Relaxed point defects in ThTi2O6 (C2/m)

Each is one defect in a periodic cell, named by the atoms that it adds and removes. Nearby atoms may have rearranged, and its site needn't be the most stable one. Unless it was free, the lattice is the bulk crystal's, which may come from another functional.

O in place of one Ti atom (O49Th8Ti15, charge -3, atomic moments summing to 0.9 μB), loosely relaxed in r2SCAN+rVV10:
72
Lattice="-9.8229 0 0.0205 3.4052 -7.6284 -6.1477 -3.4052 -7.6284 6.1477" pbc="T T T"
O -0.195 -7.593 -5.007
O -2.838 -9.502 -4.256
O -2.819 -5.783 -4.252
O -7.461 -7.624 -4.122
O -0.277 -9.678 -3.75
O -0.247 -5.601 -3.718
Ti -4.61 -9.494 -3.641
Ti -4.585 -5.798 -3.635
O -4.847 -7.636 -3.374
O -1.447 -11.498 -2.664
O -1.429 -3.767 -2.627
Ti -1.807 -9.513 -2.497
Ti -1.797 -5.75 -2.499
Ti -6.762 -11.442 -2.374
O -6.29 -9.57 -2.406
Ti -6.919 -7.63 -2.407
O -6.278 -5.697 -2.391
Ti -6.759 -3.824 -2.37
O -1.595 -7.636 -2.277
O -8.567 -11.453 -1.879
O -3.613 -9.719 -1.916
O -3.605 -5.547 -1.917
O -8.556 -3.805 -1.866
O -8.491 -7.634 -1.605
O -1.15 -13.204 -0.7
O -1.131 -9.704 -0.741
O -1.144 -5.58 -0.728
O -1.192 -2.036 -0.664
O -6.106 -11.462 -0.574
O -5.931 -7.643 -0.62
O -6.089 -3.797 -0.566
O -2.999 -15.061 -0.061
Th -0.259 -7.641 -0.118
Th -4.878 -9.516 -0.005
Th -4.872 -5.768 -0.015
Th -4.825 -13.312 0.061
Th -9.726 -3.805 0.146
Th -4.833 -1.986 0.103
Th -9.696 -11.446 0.157
O -3.681 -11.385 0.634
O -3.55 -7.641 0.629
O -3.671 -3.897 0.615
O -8.725 -13.457 0.774
O -8.765 -9.415 0.789
O -8.777 -5.84 0.772
O -8.734 -1.804 0.768
O -6.232 -9.469 1.931
O -6.234 -5.844 1.902
O -1.269 -11.446 1.967
O -1.221 -7.633 2.02
O -1.276 -3.84 1.963
Ti -3.105 -11.465 2.437
Ti -3.11 -3.804 2.428
O -8.48 -11.432 2.483
Ti -8.01 -9.513 2.487
O -3.559 -9.492 2.499
Ti -3.031 -7.634 2.472
Ti -8.008 -5.765 2.471
O -3.564 -5.773 2.483
O -8.505 -3.831 2.46
O -8.377 -7.628 2.765
Ti -5.254 -9.567 3.718
O -9.702 -9.548 3.738
O -4.769 -7.633 3.743
Ti -5.263 -5.674 3.694
O -9.698 -5.726 3.756
Ti -10.129 -7.632 3.861
O -7.044 -5.516 4.22
O -7.043 -9.627 4.279
O -11.924 -7.63 4.332
O -9.307 -7.654 5.573
Th -3.656 -7.63 6.123

O in place of one Ti atom (O49Th8Ti15, charge -5, atomic moments summing to 0.9 μB), loosely relaxed in r2SCAN+rVV10:
72
Lattice="-9.8229 0 0.0205 3.4052 -7.6284 -6.1477 -3.4052 -7.6284 6.1477" pbc="T T T"
O 0.1 -7.59 -6.022
O -2.868 -5.842 -4.297
O -2.822 -9.42 -4.237
O -7.551 -7.625 -4.079
Ti -4.626 -5.772 -3.697
O -0.273 -5.653 -3.742
O -0.257 -9.52 -3.607
Ti -4.591 -9.445 -3.65
O -4.886 -7.591 -3.308
O -1.522 -3.749 -2.819
O -1.365 -11.4 -2.57
O -6.337 -9.562 -2.451
Ti -1.815 -9.448 -2.476
Ti -1.862 -5.692 -2.531
Ti -6.95 -7.648 -2.39
O -6.338 -5.675 -2.352
Ti -6.833 -3.745 -2.356
Ti -6.704 -11.426 -2.26
O -1.655 -7.566 -2.225
O -3.646 -9.681 -1.907
O -3.652 -5.459 -1.941
O -8.52 -11.226 -1.781
O -8.624 -3.801 -1.842
O -8.518 -7.592 -1.557
O -0.875 -1.959 -1.047
O -1.153 -5.476 -0.78
O -1.279 -13.168 -0.678
O -6.073 -3.644 -0.657
O -1.255 -9.595 -0.647
O -5.962 -7.717 -0.621
O -5.984 -11.438 -0.521
Th -5.1 -5.727 -0.16
Th -0.297 -7.541 -0.091
Th -4.677 -13.424 0.07
Th -9.81 -11.4 0.125
Th -4.753 -9.502 0.06
Th -9.858 -3.735 0.235
Th -4.518 -1.852 0.202
O -3.589 -11.434 0.613
O -2.341 -2.838 0.628
O -3.624 -7.427 0.682
O -8.875 -13.465 0.777
O -8.854 -9.375 0.775
O -8.769 -5.765 0.782
O -3.967 -4.075 0.887
O -8.893 -1.724 0.861
O -6.291 -9.401 1.814
O -6.226 -5.74 1.896
O -1.305 -11.465 1.969
O -1.245 -7.507 2.046
O -10.999 -4.274 2.209
O -3.585 -9.451 2.348
Ti -3.141 -11.503 2.431
O -8.516 -11.415 2.427
Ti -8.069 -9.491 2.458
Ti -3.042 -7.509 2.496
Ti -8.022 -5.738 2.511
O -8.479 -3.79 2.503
Ti -2.962 -3.693 2.461
O -8.372 -7.596 2.76
O -3.424 -5.685 2.775
Ti -5.278 -9.508 3.544
O -9.804 -9.497 3.564
O -4.855 -7.554 3.639
Ti -5.234 -5.574 3.649
Ti -10.179 -7.618 3.944
O -9.606 -5.748 3.905
O -7.029 -9.669 4.189
O -7.02 -5.466 4.207
O -11.972 -7.633 4.392
O -9.352 -7.737 5.615
Th -3.934 -7.596 6.12

Th in place of one O atom (O47Th9Ti16, charge +2), loosely relaxed in r2SCAN+rVV10:
72
Lattice="-9.8229 0 0.0205 3.4052 -7.6284 -6.1477 -3.4052 -7.6284 6.1477" pbc="T T T"
Th -5.581 -7.633 -5.998
O 1.983 -7.621 -4.502
O -2.691 -9.466 -4.062
O -2.69 -5.792 -4.061
O -4.938 -7.631 -3.711
Ti -4.484 -9.623 -3.572
Ti -4.488 -5.645 -3.577
O -0.132 -9.491 -3.526
Ti 0.259 -7.62 -3.495
O -0.128 -5.771 -3.52
O -6.304 -9.503 -2.687
O -6.329 -5.756 -2.731
Ti -6.838 -11.37 -2.54
Ti -6.738 -7.626 -2.516
Ti -6.84 -3.895 -2.547
O -1.336 -11.417 -2.362
O -1.337 -3.842 -2.362
Ti -1.782 -9.549 -2.295
O -1.339 -7.629 -2.287
Ti -1.787 -5.706 -2.295
O -8.595 -11.489 -2.009
O -8.595 -3.78 -2.011
O -8.453 -7.653 -1.881
O -3.622 -9.621 -1.829
O -3.633 -5.643 -1.836
O -6.024 -7.612 -0.789
O -0.88 -13.573 -0.736
O -6.3 -11.258 -0.726
O -6.277 -4.007 -0.739
O -0.885 -1.689 -0.736
O -1.123 -9.555 -0.54
O -1.139 -5.703 -0.537
Th -5.485 -13.224 -0.064
Th -5.48 -2.038 -0.065
Th -9.751 -11.463 -0.025
Th -4.93 -9.533 0.037
Th -9.759 -3.795 -0.035
Th -9.772 -7.628 0.086
Th -4.904 -5.715 0.057
O -8.207 -13.187 0.637
O -3.799 -7.633 0.616
O -8.22 -2.085 0.644
O -4.005 -11.616 0.664
O -3.98 -3.632 0.656
O -8.632 -9.555 0.781
O -8.644 -5.692 0.789
O -1.338 -11.555 1.791
O -1.324 -3.678 1.8
O -1.329 -7.617 1.882
O -6.228 -9.649 1.988
O -6.231 -5.608 1.992
Ti -3.129 -11.525 2.331
O -3.546 -9.62 2.274
O -3.559 -5.63 2.276
Ti -3.119 -3.714 2.337
Ti -3.23 -7.632 2.415
Ti -8.003 -9.535 2.547
O -8.508 -7.63 2.55
Ti -8.002 -5.727 2.549
O -8.427 -11.424 2.614
O -8.42 -3.837 2.636
Ti -5.104 -9.594 3.549
O -4.971 -7.626 3.469
Ti -10.269 -7.635 3.561
Ti -5.103 -5.66 3.554
O -9.76 -9.555 3.71
O -9.762 -5.702 3.716
O -2.264 -7.648 4.087
O -7.052 -9.313 4.434
O -7.047 -5.943 4.442
O -9.949 -7.631 5.57
Th -5.884 -7.631 5.669

Th in place of one O atom (O47Th9Ti16, charge +4), loosely relaxed in r2SCAN+rVV10:
72
Lattice="-9.8229 0 0.0205 3.4052 -7.6284 -6.1477 -3.4052 -7.6284 6.1477" pbc="T T T"
O -0.352 -7.629 -5.623
O 2.086 -7.566 -4.303
O -2.838 -9.688 -4.196
O -2.831 -5.582 -4.193
O -0.202 -9.588 -3.864
Ti 0.237 -7.625 -3.861
O -0.195 -5.67 -3.845
Ti -4.621 -9.546 -3.623
Ti -4.612 -5.708 -3.619
O -1.506 -7.63 -2.794
Ti -1.734 -9.665 -2.649
Ti -6.883 -7.63 -2.553
Ti -1.73 -5.579 -2.638
Ti -6.841 -11.489 -2.536
O -1.373 -11.46 -2.477
O -6.301 -9.502 -2.459
O -6.293 -5.765 -2.458
Ti -6.84 -3.762 -2.533
O -1.372 -3.793 -2.466
O 1.103 -7.723 -2.125
O -8.609 -11.33 -2.049
O -8.607 -3.931 -2.045
O -3.587 -9.284 -1.8
O -3.579 -5.959 -1.788
O -0.924 -9.363 -0.813
O -0.901 -5.907 -0.825
O -6.318 -11.577 -0.729
O -6.317 -3.683 -0.729
O -1.155 -13.266 -0.585
O -6.643 -7.624 -0.594
O -1.164 -1.99 -0.574
Th -2.46 -7.632 -0.539
Th -4.958 -13.338 0.019
Th -9.706 -11.433 -0.026
Th -5.474 -9.606 -0.043
Th -5.469 -5.652 -0.041
Th -9.703 -3.816 -0.02
Th -4.959 -1.92 0.023
Th -9.012 -7.632 0.082
O -8.251 -9.678 0.639
O -8.251 -5.579 0.637
O -3.987 -3.997 0.643
O -3.99 -11.262 0.651
O -8.662 -13.437 0.794
O -4.218 -7.633 0.801
O -8.66 -1.813 0.786
O -1.485 -7.626 1.638
O -1.322 -11.283 1.774
O -1.323 -3.977 1.772
O -6.136 -9.516 2.085
O -6.141 -5.783 2.083
Ti -3.099 -11.312 2.292
Ti -3.101 -3.941 2.288
O -8.427 -7.628 2.433
O -8.501 -11.456 2.546
O -8.508 -3.801 2.535
Ti -7.946 -9.607 2.563
Ti -3.124 -7.627 2.577
Ti -7.948 -5.651 2.561
O -3.514 -9.497 2.672
O -3.519 -5.757 2.662
O -9.726 -9.51 3.535
O -9.722 -5.75 3.538
Ti -10.144 -7.627 3.696
Ti -5.233 -9.517 3.839
Ti -5.234 -5.72 3.83
O -4.78 -7.627 3.864
O -11.92 -7.622 4.198
O -7.065 -9.612 4.298
O -7.064 -5.605 4.297
O -9.515 -7.629 5.411
Th -3.448 -7.626 6.124

Th in place of one O atom (O47Th9Ti16, charge +6), loosely relaxed in r2SCAN+rVV10:
72
Lattice="-9.8229 0 0.0205 3.4052 -7.6284 -6.1477 -3.4052 -7.6284 6.1477" pbc="T T T"
Th -6.012 -7.632 -5.926
O 1.63 -7.624 -4.732
O -2.705 -9.405 -4.068
O -2.705 -5.88 -4.07
O -4.988 -7.63 -3.732
Ti -4.514 -9.585 -3.639
Ti -4.514 -5.685 -3.644
O -0.157 -9.405 -3.538
O -0.157 -5.846 -3.535
Ti 0.437 -7.627 -3.331
O -6.41 -9.427 -2.925
O -6.41 -5.833 -2.931
Ti -6.836 -11.282 -2.593
Ti -6.833 -3.972 -2.596
O -1.345 -11.377 -2.386
O -1.341 -3.878 -2.385
Ti -1.847 -9.479 -2.279
Ti -6.54 -7.627 -2.331
Ti -1.847 -5.767 -2.283
O -1.286 -7.627 -2.182
O -8.582 -11.376 -1.995
O -8.579 -3.869 -1.997
O -3.691 -9.567 -1.88
O -3.692 -5.666 -1.885
O -8.357 -7.63 -1.821
O -6.209 -11.04 -0.831
O -6.205 -4.222 -0.836
O -1.072 -13.578 -0.743
O -5.825 -7.624 -0.705
O -1.078 -1.684 -0.734
O -1.258 -9.588 -0.509
O -1.265 -5.671 -0.509
Th -5.707 -13.042 -0.061
Th -5.712 -2.217 -0.062
Th -9.782 -11.46 -0.035
Th -9.788 -3.797 -0.038
Th -0.062 -7.628 0.087
Th -4.691 -9.532 0.172
Th -4.681 -5.722 0.171
O -8.188 -13.276 0.53
O -8.192 -1.989 0.534
O -4.028 -11.646 0.744
O -8.697 -9.536 0.74
O -8.703 -5.716 0.742
O -4.027 -3.605 0.743
O -3.533 -7.63 0.77
O -1.371 -11.566 1.776
O -1.372 -3.699 1.779
O -6.215 -9.735 1.962
O -1.256 -7.627 2.033
O -6.215 -5.534 1.96
Ti -3.108 -11.622 2.379
Ti -8.002 -5.691 2.449
Ti -3.11 -3.632 2.381
O -8.48 -11.469 2.478
Ti -8.006 -9.577 2.45
O -3.554 -9.589 2.476
O -8.434 -7.629 2.543
O -3.556 -5.666 2.476
O -8.479 -3.793 2.492
Ti -3.095 -7.632 2.57
O -4.963 -7.633 3.495
Ti -5.178 -9.711 3.6
Ti -10.092 -7.625 3.643
Ti -5.176 -5.54 3.601
O -9.731 -9.603 3.724
O -9.739 -5.663 3.731
O -6.994 -9.448 4.349
O -11.844 -7.637 4.342
O -6.996 -5.806 4.352
O -8.893 -7.63 5.474
Th -6.331 -7.629 5.51

Th in place of one O atom (O47Th9Ti16, charge +3, atomic moments summing to 0.9 μB), loosely relaxed in r2SCAN+rVV10:
72
Lattice="-9.8229 0 0.0205 3.4052 -7.6284 -6.1477 -3.4052 -7.6284 6.1477" pbc="T T T"
O -0.356 -7.633 -5.62
O 2.086 -7.573 -4.305
O -2.838 -9.644 -4.201
O -2.838 -5.638 -4.209
O -0.18 -9.602 -3.893
Ti 0.231 -7.619 -3.851
O -0.164 -5.66 -3.889
Ti -4.621 -9.543 -3.62
Ti -4.612 -5.708 -3.615
O -1.507 -7.638 -2.781
Ti -1.728 -9.628 -2.645
Ti -6.887 -7.63 -2.566
Ti -1.733 -5.633 -2.637
Ti -6.841 -11.491 -2.542
O -1.355 -11.461 -2.451
O -6.321 -9.507 -2.468
O -6.322 -5.758 -2.47
Ti -6.839 -3.759 -2.544
O -1.344 -3.791 -2.426
O 1.097 -7.73 -2.125
O -8.603 -11.343 -2.037
O -8.597 -3.917 -2.034
O -3.633 -9.291 -1.785
O -3.642 -5.938 -1.776
O -0.909 -9.357 -0.781
O -0.86 -5.916 -0.782
O -6.302 -11.586 -0.738
O -6.302 -3.671 -0.741
O -1.174 -13.272 -0.569
O -6.645 -7.625 -0.602
Th -2.47 -7.615 -0.566
O -1.178 -1.974 -0.552
Th -5.478 -9.604 -0.051
Th -5.481 -5.651 -0.053
Th -4.936 -13.333 0.026
Th -9.727 -11.43 -0.028
Th -9.727 -3.825 -0.031
Th -4.942 -1.924 0.025
Th -9.017 -7.623 0.089
O -8.246 -9.683 0.635
O -8.233 -5.569 0.633
O -3.995 -4.013 0.649
O -4 -11.244 0.658
O -8.679 -13.428 0.796
O -4.22 -7.631 0.798
O -8.668 -1.817 0.785
O -1.489 -7.626 1.633
O -1.33 -11.291 1.78
O -1.329 -3.966 1.776
O -6.13 -9.498 2.085
O -6.132 -5.781 2.084
Ti -3.115 -11.334 2.308
Ti -3.113 -3.926 2.299
O -8.418 -7.626 2.43
O -8.493 -11.455 2.545
O -8.498 -3.799 2.54
Ti -7.937 -9.607 2.56
Ti -3.134 -7.63 2.574
Ti -7.94 -5.647 2.557
O -3.51 -9.498 2.676
O -3.515 -5.758 2.669
O -9.728 -9.505 3.511
O -9.727 -5.751 3.51
Ti -10.145 -7.625 3.686
Ti -5.218 -9.55 3.839
Ti -5.22 -5.708 3.83
O -4.768 -7.628 3.866
O -11.915 -7.623 4.198
O -7.064 -9.636 4.295
O -7.063 -5.602 4.293
O -9.497 -7.627 5.395
Th -3.448 -7.623 6.118

Th in place of one O atom (O47Th9Ti16, charge +5, atomic moments summing to 0.7 μB), loosely relaxed in r2SCAN+rVV10:
72
Lattice="-9.8229 0 0.0205 3.4052 -7.6284 -6.1477 -3.4052 -7.6284 6.1477" pbc="T T T"
O -0.324 -7.628 -5.648
O 2.108 -7.605 -4.287
O -2.825 -9.768 -4.201
O -2.825 -5.508 -4.2
O -0.189 -9.586 -3.874
Ti 0.235 -7.625 -3.895
O -0.188 -5.67 -3.866
Ti -4.589 -9.643 -3.606
Ti -4.589 -5.618 -3.604
O -1.499 -7.631 -2.832
Ti -1.707 -9.668 -2.659
Ti -1.708 -5.576 -2.652
Ti -6.857 -11.502 -2.522
O -1.36 -11.463 -2.483
O -6.287 -9.476 -2.466
Ti -6.948 -7.633 -2.521
O -6.283 -5.788 -2.463
Ti -6.857 -3.753 -2.521
O -1.362 -3.79 -2.482
O 1.088 -7.667 -2.113
O -8.613 -11.331 -2.047
O -8.613 -3.925 -2.045
O -3.586 -9.264 -1.825
O -3.582 -5.976 -1.814
O -0.914 -9.364 -0.83
O -0.904 -5.898 -0.837
O -6.329 -11.568 -0.723
O -6.328 -3.689 -0.723
O -1.162 -13.261 -0.587
O -6.667 -7.629 -0.575
Th -2.459 -7.627 -0.557
O -1.16 -1.998 -0.584
Th -4.955 -13.327 0.01
Th -9.713 -11.441 -0.022
Th -5.469 -9.605 -0.04
Th -5.471 -5.653 -0.04
Th -9.707 -3.819 -0.017
Th -4.955 -1.929 0.012
Th -9.039 -7.625 0.115
O -3.978 -11.256 0.633
O -3.979 -4.002 0.631
O -8.278 -9.676 0.66
O -8.271 -5.58 0.659
O -4.218 -7.629 0.788
O -8.689 -13.488 0.86
O -8.685 -1.762 0.857
O -1.48 -7.627 1.63
O -1.313 -11.279 1.778
O -1.314 -3.982 1.777
O -6.142 -9.484 2.081
O -6.143 -5.808 2.082
Ti -3.097 -11.306 2.275
Ti -3.098 -3.949 2.274
O -8.425 -7.629 2.457
O -8.491 -11.442 2.56
Ti -7.938 -9.579 2.574
Ti -3.121 -7.627 2.562
Ti -7.939 -5.684 2.572
O -8.496 -3.817 2.55
O -3.517 -9.495 2.654
O -3.52 -5.76 2.653
O -9.726 -9.51 3.548
O -9.725 -5.749 3.55
Ti -10.151 -7.628 3.719
Ti -5.227 -9.524 3.824
Ti -5.229 -5.717 3.821
O -4.777 -7.628 3.862
O -11.926 -7.626 4.196
O -7.057 -9.628 4.298
O -7.058 -5.594 4.296
O -9.518 -7.629 5.429
Th -3.491 -7.625 6.085

Th in place of one O atom (O47Th9Ti16, charge +7, atomic moments summing to 0.8 μB), loosely relaxed in r2SCAN+rVV10:
72
Lattice="-9.8229 0 0.0205 3.4052 -7.6284 -6.1477 -3.4052 -7.6284 6.1477" pbc="T T T"
Th -5.995 -7.632 -5.917
O 1.642 -7.625 -4.737
O -2.705 -9.4 -4.062
O -2.704 -5.907 -4.067
O -4.978 -7.632 -3.725
Ti -4.51 -9.586 -3.625
O -0.153 -9.403 -3.552
O -0.155 -5.847 -3.553
Ti -4.508 -5.685 -3.63
Ti 0.447 -7.626 -3.332
O -6.402 -9.427 -2.918
O -6.403 -5.833 -2.937
Ti -6.835 -11.278 -2.592
Ti -6.833 -3.979 -2.597
O -1.35 -11.367 -2.386
O -1.347 -3.89 -2.388
Ti -1.844 -9.466 -2.279
Ti -6.534 -7.627 -2.332
Ti -1.844 -5.784 -2.287
O -1.27 -7.628 -2.177
O -8.589 -11.394 -2.005
O -8.585 -3.863 -2.007
O -3.683 -9.566 -1.873
O -3.683 -5.657 -1.881
O -8.349 -7.627 -1.823
O -1.078 -13.676 -0.816
O -6.234 -11.029 -0.822
O -6.225 -4.237 -0.833
O -1.082 -1.592 -0.804
O -5.827 -7.62 -0.704
O -1.23 -9.591 -0.515
O -1.24 -5.669 -0.517
Th -5.727 -13.032 -0.05
Th -5.735 -2.232 -0.053
Th -9.749 -11.444 -0.027
Th -9.76 -3.815 -0.031
Th -0.038 -7.628 0.069
Th -4.697 -9.521 0.165
Th -4.677 -5.732 0.165
O -8.197 -13.268 0.539
O -8.204 -1.997 0.544
O -4.044 -11.635 0.747
O -8.686 -9.539 0.749
O -3.499 -7.632 0.743
O -4.04 -3.614 0.746
O -8.695 -5.713 0.751
O -1.365 -11.584 1.759
O -1.366 -3.672 1.765
O -6.218 -9.654 1.974
O -1.22 -7.628 2.024
O -6.219 -5.601 1.967
Ti -3.098 -11.619 2.365
Ti -3.102 -3.63 2.369
O -8.47 -11.462 2.488
Ti -8.024 -9.568 2.471
O -3.57 -9.57 2.486
Ti -3.007 -7.63 2.514
Ti -8.019 -5.7 2.469
O -3.572 -5.687 2.483
O -8.473 -3.8 2.503
O -8.435 -7.628 2.567
O -5.028 -7.629 3.483
Ti -5.206 -9.761 3.605
Ti -5.209 -5.492 3.6
O -9.737 -9.604 3.726
Ti -10.079 -7.624 3.68
O -9.745 -5.66 3.733
O -11.852 -7.635 4.329
O -7.005 -9.453 4.375
O -7.006 -5.797 4.377
O -8.932 -7.634 5.473
Th -6.385 -7.628 5.559

Ti in place of one O atom (O47Th8Ti17, charge +2), loosely relaxed in r2SCAN+rVV10:
72
Lattice="-9.8229 0 0.0205 3.4052 -7.6284 -6.1477 -3.4052 -7.6284 6.1477" pbc="T T T"
O -0.31 -7.626 -5.486
O -2.808 -9.482 -4.19
O 2.174 -7.625 -4.228
O -2.806 -5.778 -4.188
Ti 0.407 -7.63 -3.753
Ti -4.594 -9.637 -3.683
Ti -4.593 -5.623 -3.681
O -0.099 -9.526 -3.648
O -0.094 -5.732 -3.642
O -1.397 -11.518 -2.666
O -1.393 -3.738 -2.661
Ti -1.766 -9.604 -2.461
O -6.322 -9.538 -2.52
O -6.319 -5.719 -2.518
Ti -1.765 -5.651 -2.459
Ti -6.808 -11.435 -2.418
Ti -6.755 -7.624 -2.4
O -1.529 -7.63 -2.383
Ti -6.808 -3.808 -2.415
O -8.592 -11.505 -1.936
O -8.535 -7.634 -1.882
O -8.592 -3.744 -1.934
O -3.679 -9.593 -1.842
O -3.678 -5.66 -1.842
Ti -3.391 -7.627 -1.593
O -5.657 -7.629 -0.862
O -1.174 -13.262 -0.687
O -1.1 -9.631 -0.698
O -1.103 -5.631 -0.695
O -1.176 -1.993 -0.684
O -6.207 -11.453 -0.606
O -6.208 -3.802 -0.604
Th -4.97 -13.374 -0.007
Th -0.066 -7.629 -0.016
Th -4.964 -1.88 -0.003
Th -9.728 -11.453 0.079
Th -5.007 -9.648 0.117
Th -5.011 -5.61 0.116
Th -9.734 -3.806 0.077
O -3.426 -7.626 0.341
O -3.774 -11.497 0.634
O -3.771 -3.763 0.629
O -8.637 -9.476 0.695
O -8.636 -5.783 0.694
O -8.72 -13.522 0.798
O -8.724 -1.737 0.797
O -1.288 -11.392 1.908
O -1.25 -7.629 1.934
O -1.289 -3.869 1.907
O -6.257 -9.368 1.955
O -6.259 -5.896 1.956
O -3.612 -9.473 2.312
O -3.614 -5.782 2.314
Ti -3.087 -11.438 2.379
Ti -3.037 -7.63 2.373
Ti -3.088 -3.826 2.377
O -8.49 -11.408 2.467
Ti -8.036 -9.49 2.478
Ti -8.038 -5.773 2.478
O -8.492 -3.85 2.468
O -8.501 -7.629 2.597
O -9.694 -9.536 3.729
Ti -5.281 -9.531 3.72
O -4.746 -7.628 3.706
O -9.696 -5.723 3.73
Ti -5.283 -5.721 3.719
Ti -10.183 -7.623 3.771
O -12.002 -7.627 4.17
O -7.056 -9.569 4.252
O -7.057 -5.682 4.252
O -9.569 -7.63 5.542
Th -3.566 -7.627 6.002

Ti in place of one O atom (O47Th8Ti17, charge +4), loosely relaxed in r2SCAN+rVV10:
72
Lattice="-9.8229 0 0.0205 3.4052 -7.6284 -6.1477 -3.4052 -7.6284 6.1477" pbc="T T T"
O -0.358 -7.628 -5.471
O -2.795 -9.551 -4.153
O 2.187 -7.625 -4.238
O -2.792 -5.706 -4.153
Ti 0.426 -7.629 -3.785
Ti -4.587 -9.63 -3.662
Ti -4.586 -5.628 -3.661
O -0.117 -9.508 -3.578
O -0.113 -5.75 -3.571
O -1.438 -11.546 -2.728
O -1.436 -3.709 -2.726
Ti -1.693 -9.761 -2.501
O -6.297 -9.537 -2.504
O -6.295 -5.72 -2.504
Ti -1.694 -5.492 -2.5
Ti -6.815 -11.433 -2.432
Ti -6.764 -7.625 -2.398
Ti -6.815 -3.811 -2.428
O -1.683 -7.628 -2.287
O -8.612 -11.508 -1.994
O -8.612 -3.741 -1.992
O -8.538 -7.635 -1.894
O -3.627 -9.502 -1.815
O -3.626 -5.754 -1.817
Ti -3.433 -7.629 -1.568
O -5.602 -7.627 -0.895
O -1.06 -9.687 -0.753
O -1.101 -13.243 -0.711
O -1.062 -5.571 -0.75
O -1.106 -2.014 -0.708
O -6.287 -11.448 -0.595
O -6.287 -3.809 -0.595
Th -0.107 -7.632 -0.057
Th -5.04 -13.388 -0.02
Th -5.036 -1.875 -0.014
Th -9.623 -11.457 0.084
Th -5.074 -9.67 0.148
Th -5.074 -5.584 0.148
Th -9.625 -3.795 0.084
O -3.456 -7.624 0.333
O -3.822 -11.519 0.627
O -3.814 -3.743 0.624
O -8.63 -9.44 0.715
O -8.631 -5.816 0.713
O -8.666 -13.541 0.815
O -8.668 -1.716 0.817
O -1.27 -11.399 1.861
O -1.244 -7.624 1.912
O -1.27 -3.865 1.862
O -6.262 -9.339 1.986
O -6.263 -5.923 1.986
Ti -3.042 -11.368 2.316
O -3.597 -9.474 2.282
O -3.6 -5.784 2.288
Ti -3.043 -3.894 2.316
Ti -3.019 -7.63 2.356
O -8.477 -11.413 2.48
Ti -8.045 -9.475 2.495
Ti -8.045 -5.785 2.496
O -8.479 -3.846 2.484
O -8.5 -7.629 2.657
O -9.701 -9.545 3.738
O -4.758 -7.629 3.716
O -9.702 -5.716 3.742
Ti -5.307 -9.482 3.76
Ti -10.196 -7.624 3.764
Ti -5.306 -5.771 3.758
O -12.022 -7.631 4.139
O -7.057 -9.553 4.29
O -7.057 -5.698 4.29
O -9.646 -7.632 5.551
Th -3.526 -7.631 6.004

Ti in place of one O atom (O47Th8Ti17, charge +6), loosely relaxed in r2SCAN+rVV10:
72
Lattice="-9.8229 0 0.0205 3.4052 -7.6284 -6.1477 -3.4052 -7.6284 6.1477" pbc="T T T"
O -0.656 -7.507 -5.398
Ti 1.806 -9.498 -4.322
O -2.633 -9.575 -4.1
O -2.625 -5.612 -4.022
Ti -4.435 -9.645 -3.786
O 1.868 -7.563 -3.821
O -4.939 -7.604 -3.701
Ti -0.055 -7.393 -3.735
Ti -4.418 -5.595 -3.665
O 0.073 -9.49 -3.614
O -0.075 -5.628 -3.253
O -6.527 -9.532 -3.056
Ti -6.455 -7.546 -2.588
Ti -6.801 -11.526 -2.491
O -6.24 -5.703 -2.509
Ti -6.768 -3.78 -2.48
O -1.394 -11.462 -2.37
O -1.295 -7.637 -2.3
Ti -1.895 -9.553 -2.244
Ti -1.855 -5.533 -2.145
O -1.329 -3.673 -2.149
O -8.559 -11.497 -1.959
O -8.529 -3.595 -1.964
O -3.699 -9.527 -1.902
O -3.654 -5.611 -1.787
O -6.109 -11.219 -0.836
O -6.218 -7.814 -0.829
O -6.252 -3.837 -0.678
O -0.987 -13.43 -0.553
O -1.213 -9.548 -0.521
O -1.079 -5.692 -0.475
Th -5.282 -13.28 -0.087
Th -5.147 -1.922 -0.068
Th -9.378 -15.174 -0.025
Th -9.735 -11.439 0.044
Th -5.153 -5.74 0.003
Th -9.553 -3.853 0.011
Th -4.801 -9.557 0.131
Th -9.814 -7.638 0.114
O -1.142 -1.725 0.067
O -8.283 -13.264 0.639
O -8.43 -5.794 0.613
O -8.282 -1.919 0.576
O -8.586 -9.504 0.67
O -3.849 -7.543 0.67
O -3.9 -11.605 0.754
O -4.039 -3.846 0.828
O -1.419 -3.761 1.812
O -1.301 -11.506 1.876
O -1.319 -7.605 1.853
O -6.184 -9.539 2.02
O -6.132 -5.84 2.09
Ti -3.057 -11.425 2.414
O -3.607 -9.556 2.371
Ti -8.007 -9.515 2.439
Ti -3.119 -7.691 2.383
O -8.448 -3.853 2.414
O -8.452 -11.41 2.479
O -8.512 -7.623 2.476
Ti -7.91 -5.768 2.456
Ti -3.328 -4.052 2.522
O -3.57 -5.832 2.683
O -9.646 -9.535 3.66
Ti -5.354 -9.509 3.709
Ti -10.178 -7.657 3.651
O -9.721 -5.723 3.664
O -4.741 -7.734 3.837
Ti -5.298 -5.852 3.96
O -11.967 -7.838 4.122
O -7.053 -9.491 4.325
O -7.085 -5.789 4.352
O -9.76 -7.628 5.478
